Relaxed point defects in V4GaC3 (P63/mmc)

Each is one defect in a periodic cell, named by the atoms that it adds and removes. Nearby atoms may have rearranged, and its site needn't be the most stable one. Unless it was free, the lattice is the bulk crystal's, which may come from another functional.

One interstitial Se atom (C42Ga14SeV56), relaxed in r2SCAN with the lattice free:
113
Lattice="5.8633 5.0778 0 1.4658 -7.6167 0 0 0 -22.6238" pbc="T T T"
C 2.933 -5.081 -22.569
C 1.465 -2.539 -22.569
C 4.401 -2.539 -22.569
C 0.001 -0.001 -22.569
C 2.933 0 -22.57
C 5.863 -0.001 -22.57
C 4.399 2.536 -22.57
V 1.467 -5.927 -21.341
V 2.933 -3.387 -21.346
V 5.865 -3.385 -21.341
V 1.465 -0.847 -21.341
V 4.396 -0.848 -21.341
V 2.934 1.693 -21.341
V 5.866 1.689 -21.341
C 1.467 -4.233 -20.133
C 4.398 -4.232 -20.133
C 2.933 -1.694 -20.133
C 5.864 -1.694 -20.133
C 1.467 0.845 -20.133
C 4.399 0.845 -20.133
C 5.864 3.384 -20.133
V 2.932 -5.079 -19.086
V 1.467 -2.54 -19.086
V 4.399 -2.541 -19.086
V 0.001 -0.001 -19.085
V 2.932 -0.001 -19.085
V 5.865 -0.002 -19.085
V 4.399 2.538 -19.085
Ga 1.467 -5.925 -16.976
Ga 2.933 -3.387 -16.976
Ga 5.864 -3.386 -16.976
Ga 1.467 -0.848 -16.976
Ga 4.398 -0.848 -16.976
Ga 2.933 1.692 -16.976
Ga 5.865 1.691 -16.976
V 2.932 -5.079 -14.867
V 1.467 -2.54 -14.867
V 4.399 -2.541 -14.867
V 0.001 -0.001 -14.868
V 2.932 -0.001 -14.868
V 5.865 -0.002 -14.868
V 4.399 2.538 -14.868
C 1.467 -4.233 -13.82
C 4.398 -4.232 -13.82
C 2.933 -1.694 -13.82
C 5.864 -1.694 -13.82
C 1.467 0.845 -13.82
C 4.399 0.845 -13.82
C 5.864 3.384 -13.82
V 1.467 -5.927 -12.612
V 2.933 -3.387 -12.607
V 5.865 -3.385 -12.612
V 1.465 -0.847 -12.612
V 4.396 -0.848 -12.611
V 2.934 1.693 -12.611
V 5.866 1.689 -12.611
C 2.933 -5.081 -11.384
C 1.465 -2.539 -11.384
C 4.401 -2.539 -11.384
C 0.001 -0.001 -11.384
C 2.933 0 -11.383
C 5.863 -0.001 -11.383
C 4.399 2.536 -11.383
V 1.47 -4.234 -10.151
V 4.398 -4.229 -10.151
V 2.93 -1.696 -10.151
V 5.853 -1.682 -10.158
V 1.484 0.849 -10.158
V 4.399 0.845 -10.151
V 5.86 3.367 -10.158
C 2.933 -3.387 -8.953
C 1.468 -5.915 -8.937
C 5.855 -3.391 -8.937
C 1.476 -0.854 -8.937
C 4.405 -0.84 -8.943
C 2.937 1.682 -8.943
C 5.854 1.693 -8.943
V 0.001 -0.001 -7.987
V 2.944 -5.06 -7.904
V 1.478 -2.559 -7.904
V 4.376 -2.541 -7.904
V 2.961 -0.013 -7.878
V 5.861 0.029 -7.878
V 4.374 2.519 -7.878
Ga 1.622 -4.406 -5.664
Ga 4.471 -4.012 -5.664
Ga 2.706 -1.742 -5.664
Ga 5.267 -1.421 -5.664
Se 0.001 -0.001 -5.664
Ga 4.399 0.845 -5.664
Ga 2.002 1.225 -5.664
Ga 5.926 2.73 -5.664
V 2.961 -0.013 -3.451
V 5.861 0.029 -3.451
V 4.374 2.519 -3.451
V 2.944 -5.06 -3.425
V 1.478 -2.559 -3.425
V 4.376 -2.541 -3.425
V 0.001 -0.001 -3.342
C 1.468 -5.915 -2.392
C 2.933 -3.387 -2.376
C 5.855 -3.391 -2.392
C 1.476 -0.854 -2.392
C 4.405 -0.84 -2.386
C 2.937 1.682 -2.386
C 5.854 1.693 -2.386
V 1.47 -4.234 -1.178
V 4.398 -4.229 -1.178
V 2.93 -1.696 -1.178
V 5.853 -1.682 -1.171
V 1.484 0.849 -1.171
V 4.399 0.845 -1.178
V 5.86 3.367 -1.171
